Relaxed structures: RbGaPH

Films of RbGaPH with (11-20) faces were cut to different thicknesses. Each has the bulk's composition, and bare surfaces. Indices refer to the conventional cell of the ordered crystal (P3m1). The in-plane lattice was held at the bulk's, and all atoms relaxed.

RbGaPH (P3m1), relaxed in HSE06:
{"group": "P3m1", "cell": {"a": 3.963, "c": 6.341}, "sites": [["Ga", "1a", 0, 0, 0.5161], ["H", "1a", 0, 0, 0.7748], ["P", "1c", "2/3", "1/3", 0.3976], ["Rb", "1b", "1/3", "2/3", 0.997]]}

RbGaPH (P3m1), relaxed in r2SCAN+D3(BJ):
{"group": "P3m1", "cell": {"a": 3.943, "c": 6.21}, "sites": [["Ga", "1a", 0, 0, 0.5172], ["H", "1a", 0, 0, 0.7784], ["P", "1c", "2/3", "1/3", 0.3982], ["Rb", "1b", "1/3", "2/3", 0.9917]]}

The (11-20) surface of RbGaPH (P3m1), 3.9 Å film, relaxed in HSE06:
8
Lattice="6.3133 0 0 0 6.8741 0 0 0 14.9709" pbc="T T F"
Rb 6.195 3.391 6.03
P 4.029 0.985 6.555
H 1.427 5.719 6.718
Ga 2.961 5.944 7.166
Ga 2.961 2.507 7.805
H 1.427 2.282 8.253
P 4.029 4.422 8.416
Rb 6.195 6.828 8.941

The (11-20) surface of RbGaPH (P3m1), 3.9 Å film, relaxed in PBEsol:
8
Lattice="6.2004 0 0 0 6.8273 0 0 0 14.9709" pbc="T T F"
Rb 6.104 3.373 6.051
P 3.979 0.976 6.551
H 1.367 5.681 6.718
Ga 2.901 5.901 7.172
Ga 2.901 2.487 7.799
H 1.367 2.267 8.253
P 3.979 4.389 8.42
Rb 6.104 6.786 8.92

The (11-20) surface of RbGaPH (P3m1), 3.9 Å film, relaxed in r2SCAN:
8
Lattice="6.2784 0 0 0 6.8587 0 0 0 14.9709" pbc="T T F"
Rb 6.185 3.385 6.017
P 4.001 0.98 6.559
H 1.412 5.708 6.714
Ga 2.934 5.93 7.171
Ga 2.934 2.501 7.8
H 1.412 2.279 8.257
P 4.001 4.409 8.412
Rb 6.185 6.814 8.954

The (11-20) surface of RbGaPH (P3m1), 3.9 Å film, relaxed in r2SCAN+D3(BJ):
8
Lattice="6.2159 0 0 0 6.8285 0 0 0 14.9709" pbc="T T F"
Rb 6.132 3.377 5.999
P 3.968 0.975 6.547
H 1.383 5.68 6.712
Ga 2.903 5.9 7.169
Ga 2.903 2.486 7.802
H 1.383 2.266 8.259
P 3.968 4.39 8.424
Rb 6.132 6.791 8.971

The (11-20) surface of RbGaPH (P3m1), 5.9 Å film, relaxed in HSE06:
12
Lattice="6.3133 0 0 0 6.8741 0 0 0 16.9418" pbc="T T F"
H 2.292 5.147 5.593
Rb 0.239 3.072 5.817
P 3.228 1.359 6.372
Ga 2.997 6.028 6.735
Rb 5.987 0.307 8.471
Ga 2.811 2.367 8.471
H 1.162 2.696 8.471
P 3.739 4.662 8.471
Ga 2.997 6.028 10.207
P 3.228 1.359 10.57
Rb 0.239 3.072 11.125
H 2.292 5.147 11.349

The (11-20) surface of RbGaPH (P3m1), 5.9 Å film, relaxed in PBEsol:
12
Lattice="6.2004 0 0 0 6.8273 0 0 0 16.9418" pbc="T T F"
H 2.263 5.04 5.671
Rb 0.118 3.124 5.919
P 3.102 1.33 6.379
Ga 2.982 5.955 6.779
Rb 5.933 0.34 8.471
Ga 2.792 2.366 8.471
H 1.161 2.768 8.471
P 3.836 4.593 8.471
Ga 2.982 5.955 10.163
P 3.102 1.33 10.562
Rb 0.118 3.124 11.023
H 2.263 5.04 11.271

The (11-20) surface of RbGaPH (P3m1), 5.9 Å film, relaxed in r2SCAN:
12
Lattice="6.2784 0 0 0 6.8587 0 0 0 16.9418" pbc="T T F"
H 2.406 5.051 5.6
Rb 0.081 3.167 5.882
P 3.087 1.314 6.384
Ga 3.029 5.968 6.748
Rb 6.025 0.354 8.471
Ga 2.792 2.376 8.471
H 1.176 2.8 8.471
P 3.838 4.621 8.471
Ga 3.029 5.968 10.193
P 3.087 1.314 10.558
Rb 0.081 3.167 11.06
H 2.406 5.051 11.342

The (11-20) surface of RbGaPH (P3m1), 5.9 Å film, relaxed in r2SCAN+D3(BJ):
12
Lattice="6.2159 0 0 0 6.8285 0 0 0 16.9418" pbc="T T F"
H 2.41 5.003 5.601
Rb 0.03 3.169 5.892
P 3.037 1.306 6.386
Ga 3.013 5.931 6.748
Rb 5.989 0.363 8.471
Ga 2.765 2.374 8.471
H 1.158 2.819 8.471
P 3.838 4.597 8.471
Ga 3.013 5.931 10.193
P 3.037 1.306 10.556
Rb 0.03 3.169 11.049
H 2.41 5.003 11.341

The (11-20) surface of RbGaPH (P3m1), 7.9 Å film, relaxed in HSE06:
16
Lattice="6.3133 0 0 0 6.8741 0 0 0 18.9127" pbc="T T F"
H 2.335 5.139 5.526
Rb 0.309 3.033 5.818
P 3.269 1.315 6.378
Ga 3.005 5.981 6.721
Rb 6.137 0.168 8.313
Ga 2.901 2.38 8.458
P 3.703 4.668 8.487
H 1.252 2.521 8.562
P 3.703 1.231 10.426
H 1.252 5.958 10.351
Ga 2.901 5.817 10.455
Rb 6.137 3.606 10.6
Ga 3.005 2.544 12.192
P 3.269 4.752 12.534
Rb 0.309 6.471 13.095
H 2.335 1.701 13.386

The (11-20) surface of RbGaPH (P3m1), 7.9 Å film, relaxed in PBEsol:
16
Lattice="6.2004 0 0 0 6.8273 0 0 0 18.9127" pbc="T T F"
H 2.362 5.059 5.504
Rb 0.241 3.093 5.935
P 3.158 1.304 6.387
Ga 2.962 5.921 6.721
Rb 6.041 0.177 8.293
Ga 2.857 2.351 8.475
P 3.671 4.621 8.486
H 1.211 2.508 8.6
H 1.211 5.922 10.313
P 3.671 1.207 10.426
Ga 2.857 5.765 10.438
Rb 6.041 3.591 10.619
Ga 2.962 2.507 12.192
P 3.158 4.717 12.526
Rb 0.241 6.507 12.978
H 2.362 1.645 13.409

The (11-20) surface of RbGaPH (P3m1), 7.9 Å film, relaxed in r2SCAN:
16
Lattice="6.2784 0 0 0 6.8587 0 0 0 18.9127" pbc="T T F"
H 2.41 5.078 5.508
Rb 0.185 3.136 5.928
P 3.157 1.285 6.396
Ga 3.005 5.933 6.72
Rb 6.133 0.191 8.256
Ga 2.899 2.361 8.478
P 3.727 4.635 8.481
H 1.267 2.53 8.63
H 1.267 5.959 10.282
P 3.727 1.206 10.432
Ga 2.899 5.791 10.434
Rb 6.133 3.62 10.657
Ga 3.005 2.503 12.193
P 3.157 4.715 12.517
Rb 0.185 6.565 12.984
H 2.41 1.648 13.404

The (11-20) surface of RbGaPH (P3m1), 7.9 Å film, relaxed in r2SCAN+D3(BJ):
16
Lattice="6.2159 0 0 0 6.8285 0 0 0 18.9127" pbc="T T F"
H 2.413 5.034 5.504
Rb 0.129 3.144 5.963
P 3.114 1.28 6.397
Ga 2.984 5.898 6.717
Rb 6.089 0.193 8.247
Ga 2.874 2.351 8.481
P 3.708 4.614 8.484
H 1.248 2.525 8.64
H 1.248 5.939 10.273
P 3.708 1.199 10.429
Ga 2.874 5.765 10.432
Rb 6.089 3.607 10.665
Ga 2.984 2.484 12.195
P 3.114 4.694 12.516
Rb 0.129 6.558 12.949
H 2.413 1.619 13.409
